Relaxed structures from a DFT study of the etch step *NH + HBr(g) → Br (on 1 Al) + *NH-H (HBr splitting its H-Br bond) on AlN(10-10), with one F on each top Al and one H on each top N

They can include metastable forms, forms that only their symmetry keeps from distorting, and reference structures, such as a clean host or a free molecule. Many lattices were held, and may come from another functional. Learned potentials proposed many of the starting structures, and made any amorphous part.

A slab (48 Al, 12 F, 12 H and 48 N atoms), relaxed in r2SCAN+rVV10 with the first 60 atoms held:
120
Lattice="10.556 0 0 -4.6852 8.7729 0 0 0 27.5" pbc="T T F"
F 1.662 0.183 6
F 4.399 1.645 6
F 7.137 3.107 6
F -0.681 4.57 6
F 2.057 6.031 6
F 4.794 7.494 6
H 8.136 1.237 6.637
H 0.318 2.699 6.636
H 3.056 4.161 6.636
H 5.794 5.623 6.637
H -2.025 7.085 6.637
H 0.713 8.548 6.637
Al 1.38 0.71 7.552
N 8.307 0.917 7.597
Al 4.118 2.172 7.552
N 0.489 2.379 7.597
Al 6.856 3.635 7.552
N 3.227 3.841 7.597
Al -0.963 5.097 7.552
N 5.964 5.304 7.597
Al 1.775 6.559 7.552
N -1.854 6.766 7.597
Al 4.513 8.021 7.552
N 0.884 8.228 7.597
Al 6.636 0.751 8.45
N 3.015 0.944 8.467
Al -1.182 2.213 8.45
N 5.753 2.406 8.467
Al 1.556 3.675 8.45
N -2.065 3.868 8.467
Al 4.294 5.137 8.45
N 0.672 5.33 8.467
Al -3.524 6.599 8.45
N 3.41 6.792 8.467
Al -0.787 8.061 8.45
N -4.408 8.254 8.467
N 6.924 0.213 10.236
N -0.894 1.675 10.236
N 1.843 3.137 10.236
N 4.581 4.599 10.236
N -3.237 6.062 10.236
N -0.499 7.524 10.236
Al 0 0 10.25
Al 2.738 1.462 10.25
Al 5.476 2.924 10.25
Al -2.342 4.386 10.25
Al 0.395 5.848 10.25
Al 3.133 7.311 10.25
Al 5.278 0.001 11.14
Al 8.015 1.463 11.14
Al 0.197 2.925 11.14
Al 2.935 4.387 11.14
Al 5.673 5.849 11.14
Al -2.145 7.311 11.14
N 1.646 0.213 11.15
N 4.383 1.675 11.15
N 7.121 3.137 11.151
N -0.697 4.6 11.15
N 2.041 6.062 11.15
N 4.779 7.524 11.15
Al 1.369 0.733 12.939
N 8.293 0.944 12.928
Al 4.106 2.195 12.939
N 0.475 2.406 12.928
Al 6.844 3.657 12.939
N 3.213 3.868 12.928
Al -0.974 5.119 12.939
N 5.95 5.33 12.928
Al 1.764 6.581 12.939
N -1.868 6.793 12.928
Al 4.501 8.043 12.939
N 0.87 8.255 12.928
Al 6.647 0.732 13.826
N 3.015 0.944 13.841
Al -1.171 2.194 13.825
N 5.753 2.406 13.841
Al 1.567 3.656 13.825
N -2.066 3.869 13.84
Al 4.304 5.119 13.826
N 0.672 5.33 13.841
Al -3.514 6.58 13.825
N 3.41 6.793 13.841
Al -0.776 8.042 13.825
N -4.408 8.255 13.84
Al -0.011 0.02 15.624
N 6.924 0.213 15.607
Al 2.728 1.482 15.625
N -0.894 1.675 15.607
Al 5.465 2.945 15.625
N 1.844 3.137 15.607
Al -2.354 4.407 15.624
N 4.582 4.6 15.607
Al 0.386 5.868 15.625
N -3.237 6.062 15.607
Al 3.122 7.331 15.625
N -0.498 7.523 15.607
N 1.66 0.186 16.476
Al 8.026 1.443 16.52
N 4.398 1.648 16.476
Al 0.209 2.904 16.519
N 7.135 3.111 16.476
Al 2.947 4.367 16.52
N -0.682 4.572 16.476
Al 5.684 5.83 16.52
N 2.056 6.035 16.476
Al -2.134 7.291 16.519
N 4.793 7.498 16.476
Al 0.604 8.753 16.52
H 1.49 0.507 17.437
H 4.227 1.968 17.438
H 6.964 3.433 17.438
H -0.854 4.893 17.437
H 1.885 6.355 17.438
H 4.622 7.819 17.438
F 8.309 0.917 18.073
F 0.492 2.377 18.072
F 3.228 3.838 18.073
F 5.966 5.302 18.073
F -1.852 6.762 18.072
F 0.886 8.224 18.072

A slab (48 Al, 1 Br, 12 F, 13 H and 48 N atoms), relaxed in r2SCAN+rVV10 with the first 60 atoms held:
122
Lattice="10.556 0 0 -4.6852 8.7729 0 0 0 27.5" pbc="T T F"
F 1.662 0.183 6
F 4.399 1.645 6
F 7.137 3.107 6
F -0.681 4.57 6
F 2.057 6.031 6
F 4.794 7.494 6
H 8.136 1.237 6.637
H 0.318 2.699 6.636
H 3.056 4.161 6.636
H 5.794 5.623 6.637
H -2.025 7.085 6.637
H 0.713 8.548 6.637
Al 1.38 0.71 7.552
N 8.307 0.917 7.597
Al 4.118 2.172 7.552
N 0.489 2.379 7.597
Al 6.856 3.635 7.552
N 3.227 3.841 7.597
Al -0.963 5.097 7.552
N 5.964 5.304 7.597
Al 1.775 6.559 7.552
N -1.854 6.766 7.597
Al 4.513 8.021 7.552
N 0.884 8.228 7.597
Al 6.636 0.751 8.45
N 3.015 0.944 8.467
Al -1.182 2.213 8.45
N 5.753 2.406 8.467
Al 1.556 3.675 8.45
N -2.065 3.868 8.467
Al 4.294 5.137 8.45
N 0.672 5.33 8.467
Al -3.524 6.599 8.45
N 3.41 6.792 8.467
Al -0.787 8.061 8.45
N -4.408 8.254 8.467
N 6.924 0.213 10.236
N -0.894 1.675 10.236
N 1.843 3.137 10.236
N 4.581 4.599 10.236
N -3.237 6.062 10.236
N -0.499 7.524 10.236
Al 0 0 10.25
Al 2.738 1.462 10.25
Al 5.476 2.924 10.25
Al -2.342 4.386 10.25
Al 0.395 5.848 10.25
Al 3.133 7.311 10.25
Al 5.278 0.001 11.14
Al 8.015 1.463 11.14
Al 0.197 2.925 11.14
Al 2.935 4.387 11.14
Al 5.673 5.849 11.14
Al -2.145 7.311 11.14
N 1.646 0.213 11.15
N 4.383 1.675 11.15
N 7.121 3.137 11.151
N -0.697 4.6 11.15
N 2.041 6.062 11.15
N 4.779 7.524 11.15
Al 1.369 0.733 12.94
N 8.293 0.944 12.928
Al 4.106 2.195 12.939
N 0.475 2.407 12.928
Al 6.844 3.656 12.938
N 3.213 3.869 12.929
Al -0.973 5.119 12.938
N 5.95 5.33 12.928
Al 1.764 6.581 12.939
N -1.867 6.793 12.928
Al 4.501 8.043 12.94
N 0.87 8.255 12.928
Al 6.647 0.732 13.827
N 3.015 0.945 13.842
Al -1.17 2.192 13.827
N 5.752 2.406 13.84
Al 1.567 3.656 13.827
N -2.065 3.867 13.837
Al 4.304 5.12 13.826
N 0.673 5.33 13.84
Al -3.515 6.583 13.823
N 3.409 6.794 13.842
Al -0.776 8.043 13.826
N -4.409 8.256 13.84
Al -0.009 0.018 15.627
N 6.924 0.214 15.609
Al 2.728 1.482 15.629
N -0.893 1.673 15.611
Al 5.464 2.945 15.623
N 1.845 3.137 15.61
Al -2.354 4.408 15.618
N 4.582 4.6 15.609
Al 0.386 5.869 15.623
N -3.237 6.062 15.603
Al 3.123 7.332 15.628
N -0.498 7.523 15.608
N 1.664 0.185 16.473
Al 8.025 1.447 16.52
N 4.399 1.65 16.477
Al 0.208 2.907 16.521
N 7.135 3.115 16.468
Al 2.946 4.368 16.522
N -0.684 4.575 16.468
Al 5.685 5.832 16.514
N 2.054 6.035 16.477
Al -2.134 7.291 16.515
N 4.791 7.495 16.473
Al 0.604 8.754 16.52
H 1.478 0.466 17.447
H 4.228 1.97 17.439
H 6.968 3.428 17.432
H -0.853 4.891 17.431
H 1.884 6.356 17.439
H 4.661 7.806 17.447
F 8.276 0.963 18.091
F 0.476 2.426 18.09
F 3.242 3.851 18.076
F 5.994 5.301 18.07
F -1.865 6.738 18.068
F 0.874 8.22 18.074
H 6.722 6.97 19.582
Br 6.121 8.257 19.722

A slab (48 Al, 1 Br, 12 F, 13 H and 48 N atoms), relaxed in r2SCAN+rVV10 with the first 60 atoms held:
122
Lattice="10.556 0 0 -4.6852 8.7729 0 0 0 27.5" pbc="T T F"
F 1.662 0.183 6
F 4.399 1.645 6
F 7.137 3.107 6
F -0.681 4.57 6
F 2.057 6.031 6
F 4.794 7.494 6
H 8.136 1.237 6.637
H 0.318 2.699 6.636
H 3.056 4.161 6.636
H 5.794 5.623 6.637
H -2.025 7.085 6.637
H 0.713 8.548 6.637
Al 1.38 0.71 7.552
N 8.307 0.917 7.597
Al 4.118 2.172 7.552
N 0.489 2.379 7.597
Al 6.856 3.635 7.552
N 3.227 3.841 7.597
Al -0.963 5.097 7.552
N 5.964 5.304 7.597
Al 1.775 6.559 7.552
N -1.854 6.766 7.597
Al 4.513 8.021 7.552
N 0.884 8.228 7.597
Al 6.636 0.751 8.45
N 3.015 0.944 8.467
Al -1.182 2.213 8.45
N 5.753 2.406 8.467
Al 1.556 3.675 8.45
N -2.065 3.868 8.467
Al 4.294 5.137 8.45
N 0.672 5.33 8.467
Al -3.524 6.599 8.45
N 3.41 6.792 8.467
Al -0.787 8.061 8.45
N -4.408 8.254 8.467
N 6.924 0.213 10.236
N -0.894 1.675 10.236
N 1.843 3.137 10.236
N 4.581 4.599 10.236
N -3.237 6.062 10.236
N -0.499 7.524 10.236
Al 0 0 10.25
Al 2.738 1.462 10.25
Al 5.476 2.924 10.25
Al -2.342 4.386 10.25
Al 0.395 5.848 10.25
Al 3.133 7.311 10.25
Al 5.278 0.001 11.14
Al 8.015 1.463 11.14
Al 0.197 2.925 11.14
Al 2.935 4.387 11.14
Al 5.673 5.849 11.14
Al -2.145 7.311 11.14
N 1.646 0.213 11.15
N 4.383 1.675 11.15
N 7.121 3.137 11.151
N -0.697 4.6 11.15
N 2.041 6.062 11.15
N 4.779 7.524 11.15
Al 1.375 0.719 12.942
N 8.295 0.943 12.922
Al 4.095 2.204 12.934
N 0.49 2.399 12.914
Al 6.837 3.665 12.933
N 3.221 3.885 12.94
Al -0.97 5.136 12.925
N 5.949 5.336 12.946
Al 1.766 6.577 12.935
N -1.891 6.792 12.949
Al 4.507 8.038 12.943
N 0.864 8.247 12.917
Al 6.628 0.741 13.793
N 3.016 0.946 13.842
Al -1.159 2.206 13.787
N 5.738 2.415 13.823
Al 1.572 3.655 13.825
N -2.053 3.877 13.797
N 0.672 5.33 13.834
N 3.412 6.794 13.842
Al -0.783 8.043 13.826
Al 4.321 5.128 13.874
Al 7.028 6.551 13.905
N 6.152 8.239 13.863
Al 0.012 0.071 15.612
N 6.89 0.23 15.56
Al 2.733 1.472 15.634
N -0.867 1.711 15.556
Al 5.446 2.917 15.616
N 1.858 3.129 15.598
Al -2.275 4.394 15.572
Al 0.382 5.881 15.616
Al 3.064 7.346 15.592
N -0.513 7.527 15.598
N 4.599 4.62 15.674
N 7.306 5.994 15.729
N 7.181 3.112 16.337
Al 8.031 1.464 16.394
N 1.666 0.17 16.488
N 4.394 1.64 16.49
Al 0.233 2.904 16.519
Al 2.93 4.373 16.537
N -0.645 4.562 16.468
N 2.05 6.047 16.455
Al 0.596 8.75 16.517
Al -2.132 7.271 16.588
N 4.59 7.842 16.56
Al 5.93 5.26 16.916
H 5.061 7.184 17.202
H 4.251 8.444 17.34
H 1.466 0.497 17.443
H 7.053 3.209 17.354
H -0.825 4.913 17.417
H 1.878 6.361 17.419
H 4.259 1.984 17.45
F 8.214 1.114 18.021
F 0.442 2.28 18.046
F 5.604 3.972 18.016
F -1.489 6.764 18.047
F 0.998 8.24 18.048
F 2.941 3.876 18.118
Br 6.172 6.624 18.856

A slab (48 Al, 1 Br, 12 F, 13 H and 48 N atoms), relaxed in r2SCAN+rVV10 with the first 60 atoms held:
122
Lattice="10.556 0 0 -4.6852 8.7729 0 0 0 27.5" pbc="T T F"
F 1.662 0.183 6
F 4.399 1.645 6
F 7.137 3.107 6
F -0.681 4.57 6
F 2.057 6.031 6
F 4.794 7.494 6
H 8.136 1.237 6.637
H 0.318 2.699 6.636
H 3.056 4.161 6.636
H 5.794 5.623 6.637
H -2.025 7.085 6.637
H 0.713 8.548 6.637
Al 1.38 0.71 7.552
N 8.307 0.917 7.597
Al 4.118 2.172 7.552
N 0.489 2.379 7.597
Al 6.856 3.635 7.552
N 3.227 3.841 7.597
Al -0.963 5.097 7.552
N 5.964 5.304 7.597
Al 1.775 6.559 7.552
N -1.854 6.766 7.597
Al 4.513 8.021 7.552
N 0.884 8.228 7.597
Al 6.636 0.751 8.45
N 3.015 0.944 8.467
Al -1.182 2.213 8.45
N 5.753 2.406 8.467
Al 1.556 3.675 8.45
N -2.065 3.868 8.467
Al 4.294 5.137 8.45
N 0.672 5.33 8.467
Al -3.524 6.599 8.45
N 3.41 6.792 8.467
Al -0.787 8.061 8.45
N -4.408 8.254 8.467
N 6.924 0.213 10.236
N -0.894 1.675 10.236
N 1.843 3.137 10.236
N 4.581 4.599 10.236
N -3.237 6.062 10.236
N -0.499 7.524 10.236
Al 0 0 10.25
Al 2.738 1.462 10.25
Al 5.476 2.924 10.25
Al -2.342 4.386 10.25
Al 0.395 5.848 10.25
Al 3.133 7.311 10.25
Al 5.278 0.001 11.14
Al 8.015 1.463 11.14
Al 0.197 2.925 11.14
Al 2.935 4.387 11.14
Al 5.673 5.849 11.14
Al -2.145 7.311 11.14
N 1.646 0.213 11.15
N 4.383 1.675 11.15
N 7.121 3.137 11.151
N -0.697 4.6 11.15
N 2.041 6.062 11.15
N 4.779 7.524 11.15
Al 1.369 0.733 12.938
N 8.292 0.944 12.928
Al 4.107 2.195 12.939
N 0.475 2.407 12.928
Al 6.844 3.656 12.939
N 3.213 3.869 12.929
Al -0.974 5.119 12.939
N 5.95 5.33 12.929
Al 1.764 6.581 12.939
N -1.867 6.793 12.928
Al 4.501 8.042 12.938
N 0.869 8.255 12.928
Al 6.646 0.733 13.825
N 3.016 0.944 13.839
Al -1.172 2.196 13.823
N 5.752 2.407 13.842
Al 1.567 3.658 13.826
N -2.066 3.869 13.839
Al 4.305 5.118 13.828
N 0.672 5.332 13.842
Al -3.513 6.579 13.826
N 3.41 6.792 13.84
Al -0.776 8.041 13.827
N -4.407 8.253 13.836
Al -0.012 0.023 15.616
N 6.921 0.212 15.606
Al 2.728 1.484 15.622
N -0.894 1.676 15.604
Al 5.466 2.944 15.628
N 1.847 3.139 15.607
Al -2.351 4.402 15.627
N 4.585 4.601 15.613
Al 0.386 5.867 15.628
N -3.235 6.059 15.61
Al 3.121 7.332 15.622
N -0.501 7.522 15.612
N 1.658 0.19 16.465
Al 8.028 1.44 16.518
N 4.397 1.648 16.477
Al 0.21 2.903 16.518
N 7.135 3.106 16.472
Al 2.947 4.368 16.522
N -0.678 4.571 16.472
Al 5.683 5.838 16.517
N 2.057 6.036 16.477
Al -2.139 7.296 16.517
N 4.792 7.502 16.465
Al 0.603 8.753 16.521
H 1.486 0.51 17.426
H 4.226 1.968 17.439
H 1.886 6.357 17.439
H 4.621 7.825 17.426
H 7.01 3.402 17.451
H -0.856 4.842 17.45
F 8.318 0.885 18.061
F 0.509 2.355 18.063
F 3.238 3.847 18.076
F 5.952 5.379 18.099
F -1.906 6.816 18.096
F 0.879 8.224 18.075
H 7.748 5.111 19.514
Br 8.463 3.892 19.718

A slab (48 Al, 1 Br, 12 F, 13 H and 48 N atoms), relaxed in r2SCAN+rVV10 with the first 60 atoms held:
122
Lattice="10.556 0 0 -4.6852 8.7729 0 0 0 27.5" pbc="T T F"
F 1.662 0.183 6
F 4.399 1.645 6
F 7.137 3.107 6
F -0.681 4.57 6
F 2.057 6.031 6
F 4.794 7.494 6
H 8.136 1.237 6.637
H 0.318 2.699 6.636
H 3.056 4.161 6.636
H 5.794 5.623 6.637
H -2.025 7.085 6.637
H 0.713 8.548 6.637
Al 1.38 0.71 7.552
N 8.307 0.917 7.597
Al 4.118 2.172 7.552
N 0.489 2.379 7.597
Al 6.856 3.635 7.552
N 3.227 3.841 7.597
Al -0.963 5.097 7.552
N 5.964 5.304 7.597
Al 1.775 6.559 7.552
N -1.854 6.766 7.597
Al 4.513 8.021 7.552
N 0.884 8.228 7.597
Al 6.636 0.751 8.45
N 3.015 0.944 8.467
Al -1.182 2.213 8.45
N 5.753 2.406 8.467
Al 1.556 3.675 8.45
N -2.065 3.868 8.467
Al 4.294 5.137 8.45
N 0.672 5.33 8.467
Al -3.524 6.599 8.45
N 3.41 6.792 8.467
Al -0.787 8.061 8.45
N -4.408 8.254 8.467
N 6.924 0.213 10.236
N -0.894 1.675 10.236
N 1.843 3.137 10.236
N 4.581 4.599 10.236
N -3.237 6.062 10.236
N -0.499 7.524 10.236
Al 0 0 10.25
Al 2.738 1.462 10.25
Al 5.476 2.924 10.25
Al -2.342 4.386 10.25
Al 0.395 5.848 10.25
Al 3.133 7.311 10.25
Al 5.278 0.001 11.14
Al 8.015 1.463 11.14
Al 0.197 2.925 11.14
Al 2.935 4.387 11.14
Al 5.673 5.849 11.14
Al -2.145 7.311 11.14
N 1.646 0.213 11.15
N 4.383 1.675 11.15
N 7.121 3.137 11.151
N -0.697 4.6 11.15
N 2.041 6.062 11.15
N 4.779 7.524 11.15
Al 1.368 0.733 12.939
N 8.293 0.945 12.928
Al 4.106 2.195 12.94
N 0.475 2.406 12.928
Al 6.844 3.657 12.939
N 3.213 3.868 12.929
Al -0.975 5.119 12.938
N 5.949 5.33 12.929
Al 1.764 6.581 12.939
N -1.868 6.793 12.928
Al 4.502 8.043 12.939
N 0.871 8.255 12.928
Al 6.647 0.734 13.825
N 3.014 0.945 13.839
Al -1.171 2.194 13.826
N 5.753 2.408 13.842
Al 1.568 3.654 13.826
N -2.066 3.868 13.839
Al 4.304 5.118 13.828
N 0.673 5.329 13.837
Al -3.515 6.582 13.825
N 3.411 6.793 13.84
Al -0.776 8.044 13.824
N -4.409 8.256 13.842
Al -0.01 0.021 15.628
N 6.927 0.216 15.606
Al 2.731 1.476 15.627
N -0.892 1.677 15.611
Al 5.466 2.944 15.627
N 1.846 3.133 15.611
Al -2.356 4.409 15.621
N 4.579 4.598 15.613
Al 0.384 5.871 15.618
N 7.316 6.062 15.606
Al 3.123 7.334 15.622
N -0.499 7.524 15.604
N 1.659 0.182 16.472
Al 8.026 1.445 16.521
N 4.403 1.647 16.471
Al 0.207 2.911 16.517
N 7.136 3.113 16.477
Al 2.942 4.371 16.517
N -0.684 4.577 16.466
Al 5.683 5.831 16.521
N 2.054 6.038 16.466
Al -2.133 7.29 16.518
N 4.791 7.498 16.477
Al 0.605 8.751 16.517
H 1.532 0.482 17.449
H 4.227 1.914 17.449
H 6.965 3.433 17.439
H -0.854 4.897 17.428
H 1.88 6.36 17.427
H 4.62 7.819 17.439
F 8.313 0.922 18.075
F 0.477 2.445 18.095
F 3.178 3.892 18.099
F 5.956 5.303 18.076
F -1.842 6.739 18.063
F 0.907 8.198 18.059
H 2.446 2.287 19.508
Br 3.024 0.997 19.707

A slab (48 Al, 1 Br, 12 F, 13 H and 48 N atoms), relaxed in r2SCAN+rVV10 with the first 60 atoms held:
122
Lattice="10.556 0 0 -4.6852 8.7729 0 0 0 27.5" pbc="T T F"
F 1.662 0.183 6
F 4.399 1.645 6
F 7.137 3.107 6
F -0.681 4.57 6
F 2.057 6.031 6
F 4.794 7.494 6
H 8.136 1.237 6.637
H 0.318 2.699 6.636
H 3.056 4.161 6.636
H 5.794 5.623 6.637
H -2.025 7.085 6.637
H 0.713 8.548 6.637
Al 1.38 0.71 7.552
N 8.307 0.917 7.597
Al 4.118 2.172 7.552
N 0.489 2.379 7.597
Al 6.856 3.635 7.552
N 3.227 3.841 7.597
Al -0.963 5.097 7.552
N 5.964 5.304 7.597
Al 1.775 6.559 7.552
N -1.854 6.766 7.597
Al 4.513 8.021 7.552
N 0.884 8.228 7.597
Al 6.636 0.751 8.45
N 3.015 0.944 8.467
Al -1.182 2.213 8.45
N 5.753 2.406 8.467
Al 1.556 3.675 8.45
N -2.065 3.868 8.467
Al 4.294 5.137 8.45
N 0.672 5.33 8.467
Al -3.524 6.599 8.45
N 3.41 6.792 8.467
Al -0.787 8.061 8.45
N -4.408 8.254 8.467
N 6.924 0.213 10.236
N -0.894 1.675 10.236
N 1.843 3.137 10.236
N 4.581 4.599 10.236
N -3.237 6.062 10.236
N -0.499 7.524 10.236
Al 0 0 10.25
Al 2.738 1.462 10.25
Al 5.476 2.924 10.25
Al -2.342 4.386 10.25
Al 0.395 5.848 10.25
Al 3.133 7.311 10.25
Al 5.278 0.001 11.14
Al 8.015 1.463 11.14
Al 0.197 2.925 11.14
Al 2.935 4.387 11.14
Al 5.673 5.849 11.14
Al -2.145 7.311 11.14
N 1.646 0.213 11.15
N 4.383 1.675 11.15
N 7.121 3.137 11.151
N -0.697 4.6 11.15
N 2.041 6.062 11.15
N 4.779 7.524 11.15
Al 1.369 0.734 12.939
N 8.293 0.944 12.929
Al 4.106 2.195 12.939
N 0.475 2.408 12.929
Al 6.844 3.656 12.939
N 3.212 3.869 12.928
Al -0.973 5.12 12.938
N 5.949 5.33 12.928
Al 1.764 6.582 12.939
N -1.867 6.794 12.927
Al 4.501 8.043 12.939
N 0.87 8.256 12.929
Al 6.647 0.732 13.828
N 3.015 0.945 13.842
Al -1.171 2.193 13.827
N 5.753 2.406 13.84
Al 1.567 3.657 13.828
N -2.065 3.867 13.837
Al 4.303 5.121 13.826
N 0.673 5.331 13.84
Al -3.514 6.582 13.824
N 3.409 6.795 13.842
Al -0.776 8.044 13.826
N -4.409 8.257 13.839
Al -0.008 0.017 15.626
N 6.926 0.216 15.613
Al 2.728 1.482 15.628
N -0.892 1.673 15.611
Al 5.463 2.947 15.622
N 1.842 3.137 15.612
Al -2.355 4.411 15.618
N 4.578 4.6 15.606
Al 0.385 5.871 15.622
N -3.237 6.064 15.604
Al 3.123 7.332 15.628
N -0.497 7.526 15.607
N 1.664 0.186 16.471
Al 8.025 1.451 16.519
N 4.399 1.65 16.478
Al 0.204 2.911 16.518
N 7.134 3.116 16.467
Al 2.945 4.369 16.522
N -0.685 4.576 16.466
Al 5.685 5.829 16.518
N 2.054 6.036 16.477
Al -2.134 7.291 16.517
N 4.791 7.494 16.472
Al 0.604 8.755 16.522
H 1.485 0.457 17.449
H 4.228 1.97 17.439
H 6.962 3.439 17.427
H -0.856 4.897 17.428
H 1.883 6.357 17.439
H 4.665 7.794 17.449
F 8.295 0.988 18.098
F 0.441 2.433 18.097
F 3.222 3.843 18.076
F 5.977 5.276 18.063
F -1.835 6.742 18.062
F 0.895 8.233 18.076
H 10.138 0.737 19.598
Br -4.403 8.272 19.72

A slab (48 Al, 1 Br, 12 F, 13 H and 48 N atoms), relaxed in r2SCAN+rVV10 with the first 60 atoms held:
122
Lattice="10.556 0 0 -4.6852 8.7729 0 0 0 27.5" pbc="T T F"
F 1.662 0.183 6
F 4.399 1.645 6
F 7.137 3.107 6
F -0.681 4.57 6
F 2.057 6.031 6
F 4.794 7.494 6
H 8.136 1.237 6.637
H 0.318 2.699 6.636
H 3.056 4.161 6.636
H 5.794 5.623 6.637
H -2.025 7.085 6.637
H 0.713 8.548 6.637
Al 1.38 0.71 7.552
N 8.307 0.917 7.597
Al 4.118 2.172 7.552
N 0.489 2.379 7.597
Al 6.856 3.635 7.552
N 3.227 3.841 7.597
Al -0.963 5.097 7.552
N 5.964 5.304 7.597
Al 1.775 6.559 7.552
N -1.854 6.766 7.597
Al 4.513 8.021 7.552
N 0.884 8.228 7.597
Al 6.636 0.751 8.45
N 3.015 0.944 8.467
Al -1.182 2.213 8.45
N 5.753 2.406 8.467
Al 1.556 3.675 8.45
N -2.065 3.868 8.467
Al 4.294 5.137 8.45
N 0.672 5.33 8.467
Al -3.524 6.599 8.45
N 3.41 6.792 8.467
Al -0.787 8.061 8.45
N -4.408 8.254 8.467
N 6.924 0.213 10.236
N -0.894 1.675 10.236
N 1.843 3.137 10.236
N 4.581 4.599 10.236
N -3.237 6.062 10.236
N -0.499 7.524 10.236
Al 0 0 10.25
Al 2.738 1.462 10.25
Al 5.476 2.924 10.25
Al -2.342 4.386 10.25
Al 0.395 5.848 10.25
Al 3.133 7.311 10.25
Al 5.278 0.001 11.14
Al 8.015 1.463 11.14
Al 0.197 2.925 11.14
Al 2.935 4.387 11.14
Al 5.673 5.849 11.14
Al -2.145 7.311 11.14
N 1.646 0.213 11.15
N 4.383 1.675 11.15
N 7.121 3.137 11.151
N -0.697 4.6 11.15
N 2.041 6.062 11.15
N 4.779 7.524 11.15
Al 1.37 0.725 12.94
N 8.283 0.945 12.926
Al 4.111 2.193 12.939
N 0.469 2.4 12.924
Al 6.841 3.662 12.935
N 3.213 3.867 12.923
Al -0.973 5.131 12.931
N 5.963 5.341 12.937
Al 1.766 6.589 12.932
N -1.868 6.795 12.933
Al 4.495 8.043 12.938
N 0.862 8.252 12.928
Al 6.632 0.726 13.847
N 3.018 0.94 13.836
Al 9.379 2.184 13.816
N 5.761 2.413 13.829
Al 1.568 3.645 13.815
Al 4.303 5.127 13.818
N 0.673 5.318 13.826
N 3.402 6.8 13.84
N 6.144 8.249 13.837
N -2.052 3.881 13.861
Al -3.497 6.59 13.865
Al -0.775 8.037 13.852
N 6.873 0.223 15.621
Al 2.746 1.471 15.617
N 9.629 1.654 15.587
Al 5.479 2.946 15.611
N 1.83 3.122 15.592
Al 8.139 4.422 15.599
N 4.589 4.593 15.576
Al 0.422 5.912 15.571
Al 3.085 7.355 15.631
N -0.503 7.487 15.618
Al 5.833 8.767 15.611
N -3.201 6.093 15.682
N 2.063 5.993 16.446
N 1.6 0.228 16.466
Al 7.993 1.418 16.524
N 4.412 1.695 16.464
Al 0.243 2.744 16.5
N 7.157 3.128 16.485
Al 2.968 4.344 16.5
Al 5.657 5.829 16.532
N 4.766 7.495 16.473
N -0.547 4.558 16.647
Al 0.499 8.726 16.735
Al -2.052 7.413 16.761
H 1.46 0.588 17.42
H 4.172 2.03 17.407
H 6.964 3.435 17.448
H 0.14 4.665 17.418
H -1.296 4.887 17.364
H 1.927 6.373 17.394
H 4.601 7.812 17.438
F -0.983 8.452 17.86
F 1.459 8.147 18.012
F 8.424 1.027 18.081
F 0.497 2.383 18.099
F 3.095 3.783 18.06
F 5.578 5.189 18.067
Br -2.232 6.066 18.755
